Relaxed structures: Fm-3m Pt(111) on Pm-3m PrCd(111)

4 cells of Pt(111) on 1 of PrCd(111), with [01-1] along [10-1]; the film is strained by −2.2% and −2.2% in the plane and +3.1% along its normal. The learned potential PET-MAD placed the film on the substrate, for up to three pairs of terminations. DFT then relaxed up to 6 Å on each side of the interface, with the rest of the substrate held and the rest of the film rigid, and the same atoms of each slab alone.

The interface (6 Cd, 6 Pr and 24 Pt atoms), relaxed in r2SCAN+rVV10:
36
Lattice="5.4442 0 0 -2.7221 4.7148 0 0 0 40.32" pbc="T T F"
Cd -0.002 3.133 7.296
Pr 2.716 1.561 8.135
Cd 2.713 4.706 9.065
Pr -0.005 3.14 10.457
Cd 2.721 1.574 11.485
Pr 0 0 12.681
Cd 0 3.143 13.792
Pr 2.746 1.562 15.07
Cd -2.695 4.705 15.783
Pr 0.038 3.129 17.23
Cd 2.761 1.559 18.955
Pr -2.687 4.705 19.009
Pt 0.05 3.126 20.021
Pt 1.422 0.777 21.357
Pt 4.119 0.778 21.377
Pt 2.771 3.114 21.357
Pt 0.041 1.575 23.626
Pt -1.309 3.913 23.622
Pt 1.391 3.914 23.626
Pt 2.757 1.566 23.705
Pt 2.684 0.029 25.982
Pt 5.407 0.037 26.011
Pt 1.323 2.395 25.974
Pt 4.052 2.4 25.981
Pt 1.241 0.871 28.314
Pt 3.963 0.871 28.314
Pt -0.12 3.229 28.314
Pt 2.602 3.229 28.314
Pt -0.118 1.656 30.639
Pt 2.604 1.656 30.639
Pt -1.479 4.013 30.639
Pt 1.243 4.013 30.639
Pt 2.6 0.085 33.006
Pt 5.323 0.085 33.006
Pt 1.24 2.442 33.006
Pt 3.962 2.442 33.006

The slab of Pm-3m PrCd(111) alone (6 Cd and 6 Pr atoms), relaxed in r2SCAN+rVV10:
12
Lattice="5.4442 0 0 -2.7221 4.7148 0 0 0 25.6" pbc="T T F"
Cd -0.002 3.133 6.771
Pr 2.716 1.561 7.61
Cd 2.713 4.706 8.54
Pr -0.005 3.14 9.933
Cd 2.721 1.574 10.96
Pr 0 0 12.156
Cd 0 3.143 13.267
Pr 2.73 1.569 14.344
Cd -2.706 4.71 15.444
Pr 0.005 3.147 16.555
Cd 2.689 1.6 17.738
Pr 5.415 0.027 18.649

The strained slab of Fm-3m Pt(111) alone (24 Pt atoms), relaxed in r2SCAN+rVV10:
24
Lattice="5.4442 0 0 -2.7221 4.7148 0 0 0 25.6" pbc="T T F"
Pt 0.132 0.077 6.927
Pt 2.854 0.077 6.926
Pt -1.229 2.434 6.927
Pt 1.493 2.434 6.926
Pt 1.833 1.049 9.3
Pt 4.555 1.049 9.3
Pt 0.472 3.406 9.3
Pt 3.194 3.406 9.3
Pt 1 2.138 11.649
Pt 3.722 2.137 11.649
Pt -0.362 4.495 11.649
Pt 2.361 4.495 11.649
Pt 1.412 0.806 14.005
Pt 4.135 0.806 14.005
Pt 0.051 3.163 14.005
Pt 2.773 3.163 14.005
Pt 0.053 1.591 16.331
Pt 2.775 1.591 16.331
Pt -1.308 3.948 16.331
Pt 1.414 3.948 16.331
Pt 0.05 0.019 18.697
Pt 2.772 0.019 18.697
Pt -1.312 2.377 18.697
Pt 1.411 2.377 18.697

The interface (6 Cd, 6 Pr and 24 Pt atoms), relaxed in r2SCAN+rVV10:
36
Lattice="5.4442 0 0 -2.7221 4.7148 0 0 0 40.32" pbc="T T F"
Pr 2.718 4.705 7.275
Cd -0.003 3.137 8.322
Pr 2.719 1.567 9.406
Cd 5.441 0 10.512
Pr -0.005 3.14 11.696
Cd 2.722 1.572 12.838
Pr 0 0 13.949
Cd 0.012 3.139 15.085
Pr 2.747 1.561 16.019
Cd -2.702 4.711 17.532
Pr 0.033 3.134 18.871
Cd 2.754 1.563 19.128
Pt -2.653 4.686 20.409
Pt -1.309 2.333 21.356
Pt 1.407 2.341 21.374
Pt 0.056 4.697 21.356
Pt 1.396 0.759 23.635
Pt 4.147 0.76 23.637
Pt 2.772 3.143 23.634
Pt 0.046 3.128 23.669
Pt -0.024 1.593 25.983
Pt 2.698 1.598 26.001
Pt -1.386 3.956 25.978
Pt 1.341 3.957 25.983
Pt 2.636 0.062 28.31
Pt 5.358 0.062 28.31
Pt 1.275 2.419 28.31
Pt 3.997 2.419 28.31
Pt 1.277 0.847 30.636
Pt 3.999 0.847 30.636
Pt -0.084 3.204 30.636
Pt 2.638 3.204 30.636
Pt -0.088 1.633 33.003
Pt 2.634 1.633 33.003
Pt -1.449 3.99 33.003
Pt 1.273 3.99 33.003

The slab of Pm-3m PrCd(111) alone (6 Cd and 6 Pr atoms), relaxed in r2SCAN+rVV10:
12
Lattice="5.4442 0 0 -2.7221 4.7148 0 0 0 25.6" pbc="T T F"
Pr 2.718 4.705 6.772
Cd -0.003 3.137 7.818
Pr 2.719 1.567 8.903
Cd 5.441 0 10.009
Pr -0.005 3.14 11.193
Cd 2.722 1.572 12.335
Pr 0 0 13.446
Cd 0.004 3.143 14.546
Pr 2.724 1.573 15.61
Cd 5.433 0.011 16.908
Pr -0.016 3.158 17.818
Cd 2.716 1.581 18.716
